Relaxed structures: TaMo4Se10

Sheets with different numbers of (010) layers were taken from layered TaMo4Se10, stacked as in the bulk. Indices refer to the conventional cell of the ordered crystal (P1). On the hexagonal axes of the simpler crystal in which Mo and Ta aren't told apart, (010) is of the type {0001}. Each sheet stands free in vacuum, and its atoms and in-plane lattice relaxed.

A sheet of TaMo4Se10 (P1), 1 layer, relaxed in r2SCAN+D3(BJ):
15
Lattice="5.7739 -0.0019 0 -2.8843 8.3413 0 0 0 16.3612" pbc="T T F"
Se 0.976 1.698 6.53
Se 3.865 3.337 6.517
Se 0.978 4.997 6.517
Se -1.91 6.638 6.53
Se 0.921 8.338 6.517
Mo 2.908 1.71 8.181
Mo -0.003 3.373 8.181
Mo 2.884 4.962 8.181
Mo 0.022 6.625 8.181
Ta 2.863 8.337 8.181
Se 0.976 1.698 9.831
Se 3.865 3.337 9.845
Se 0.978 4.997 9.845
Se -1.91 6.638 9.831
Se 0.921 8.338 9.844

A sheet of TaMo4Se10 (P1), 1 layer, relaxed in rVV10:
15
Lattice="5.8515 -0.0019 0 -2.9231 8.4538 0 0 0 16.3612" pbc="T T F"
Se 0.987 1.721 6.495
Se 3.917 3.379 6.484
Se 0.992 5.067 6.484
Se -1.937 6.727 6.495
Se 0.936 8.45 6.488
Mo 2.941 1.731 8.181
Mo -0.002 3.42 8.181
Mo 2.924 5.027 8.181
Mo 0.017 6.716 8.181
Ta 2.911 8.449 8.181
Se 0.987 1.721 9.866
Se 3.917 3.379 9.877
Se 0.992 5.067 9.877
Se -1.937 6.727 9.866
Se 0.936 8.45 9.874

A sheet of TaMo4Se10 (P1), 2 layers, relaxed in r2SCAN+D3(BJ):
30
Lattice="5.7816 -0.0023 0 -2.8888 8.3475 0 0 0 22.798" pbc="T T F"
Se 3.821 0 6.548
Se 0.987 1.705 6.553
Se 3.879 3.338 6.559
Se 0.988 5.009 6.559
Se -1.905 6.645 6.552
Ta 5.774 -0.001 8.205
Mo 2.909 1.702 8.216
Mo 0.014 3.371 8.215
Mo 2.905 4.976 8.215
Mo 0.018 6.646 8.216
Se 3.829 -0.001 9.862
Se 0.984 1.697 9.856
Se 3.879 3.337 9.86
Se 0.988 5.012 9.86
Se -1.908 6.653 9.856
Se 0.014 0.026 12.941
Se 2.909 1.669 12.937
Se 0.019 3.34 12.938
Se 2.907 4.98 12.943
Se -0.027 6.676 12.937
Mo 1.942 0.033 14.58
Mo 4.825 1.699 14.582
Mo 1.935 3.306 14.583
Mo -0.949 4.974 14.582
Ta 1.917 6.676 14.591
Se 0.018 0.035 16.244
Se 2.91 1.668 16.241
Se 0.019 3.338 16.241
Se 2.909 4.972 16.246
Se -0.036 6.677 16.25

A sheet of TaMo4Se10 (P1), 2 layers, relaxed in rVV10:
30
Lattice="5.8662 -0.0024 0 -2.9312 8.4713 0 0 0 22.798" pbc="T T F"
Se 3.878 -0.001 6.483
Se 0.999 1.73 6.485
Se 3.935 3.385 6.493
Se 1.001 5.084 6.494
Se -1.934 6.742 6.484
Ta 5.863 -0.002 8.169
Mo 2.948 1.725 8.182
Mo 0.014 3.42 8.181
Mo 2.947 5.049 8.181
Mo 0.014 6.746 8.181
Se 3.887 -0.002 9.858
Se 0.996 1.72 9.856
Se 3.935 3.384 9.858
Se 1.001 5.086 9.858
Se -1.938 6.751 9.856
Se 0.014 0.027 12.942
Se 2.952 1.693 12.939
Se 0.02 3.392 12.941
Se 2.949 5.055 12.943
Se -0.024 6.776 12.941
Mo 1.968 0.033 14.614
Mo 4.898 1.725 14.616
Mo 1.965 3.355 14.617
Mo -0.965 5.05 14.616
Ta 1.951 6.776 14.626
Se 0.018 0.037 16.312
Se 2.953 1.692 16.306
Se 0.02 3.39 16.306
Se 2.952 5.046 16.314
Se -0.034 6.777 16.315
